Relaxed surfaces of Ca (Fm-3m)

Miller indices refer to the conventional cell with roughly a = 5.5 Å. A slab's termination, or an adsorbate's site, needn't be the most stable one. Unless it was free, the lattice is the bulk crystal's, which may come from another functional.

A (111) slab (Ca5), relaxed in r2SCAN:
5
Lattice="3.9369 0 0 -1.9685 3.4095 0 0 0 27.878" pbc="T T F"
Ca 0 0 7.588
Ca 0 2.273 10.724
Ca 1.968 1.136 13.939
Ca 0 0 17.154
Ca 0 2.273 20.29

A (100) slab (Ca6), relaxed in r2SCAN:
6
Lattice="3.9369 0 0 0 3.9369 0 0 0 28.9392" pbc="T T F"
Ca 0 0 7.576
Ca 1.968 1.968 10.285
Ca 0 0 13.071
Ca 1.968 1.968 15.868
Ca 0 0 18.654
Ca 1.968 1.968 21.363

A (311) slab (Ca18), relaxed in r2SCAN:
18
Lattice="3.9369 0 0 0 13.0573 0 0 0 30.1284" pbc="T T F"
Ca 0 0.1 7.66
Ca 1.968 10.155 9.2
Ca 0 3.592 9.276
Ca 1.968 0.624 10.871
Ca 0 7.127 10.902
Ca 0 10.672 12.502
Ca 1.968 4.17 12.568
Ca 0 1.183 14.213
Ca 1.968 7.728 14.248
Ca 0 4.752 15.915
Ca 1.968 11.264 15.88
Ca 1.968 1.765 17.561
Ca 0 8.32 17.627
Ca 0 11.865 19.226
Ca 1.968 5.311 19.257
Ca 0 2.344 20.852
Ca 1.968 8.837 20.928
Ca 0 5.835 22.468

A (331) slab (Ca24), relaxed in r2SCAN:
24
Lattice="3.9369 0 0 0 17.1607 0 0 0 30.3477" pbc="T T F"
Ca 0 16.653 7.729
Ca 1.968 2.913 8.763
Ca 0 11.98 8.817
Ca 0 6.303 9.96
Ca 1.968 14.836 10.355
Ca 1.968 9.505 11.294
Ca 0 0.876 11.358
Ca 1.968 4.099 12.506
Ca 0 12.552 12.703
Ca 0 7.203 13.847
Ca 1.968 15.829 13.956
Ca 0 1.903 15.128
Ca 1.968 10.29 15.219
Ca 0 13.525 16.392
Ca 1.968 4.99 16.501
Ca 1.968 16.801 17.645
Ca 0 8.095 17.842
Ca 1.968 11.317 18.99
Ca 0 2.688 19.053
Ca 0 14.518 19.993
Ca 1.968 5.89 20.388
Ca 1.968 0.213 21.531
Ca 0 9.28 21.585
Ca 1.968 12.7 22.619
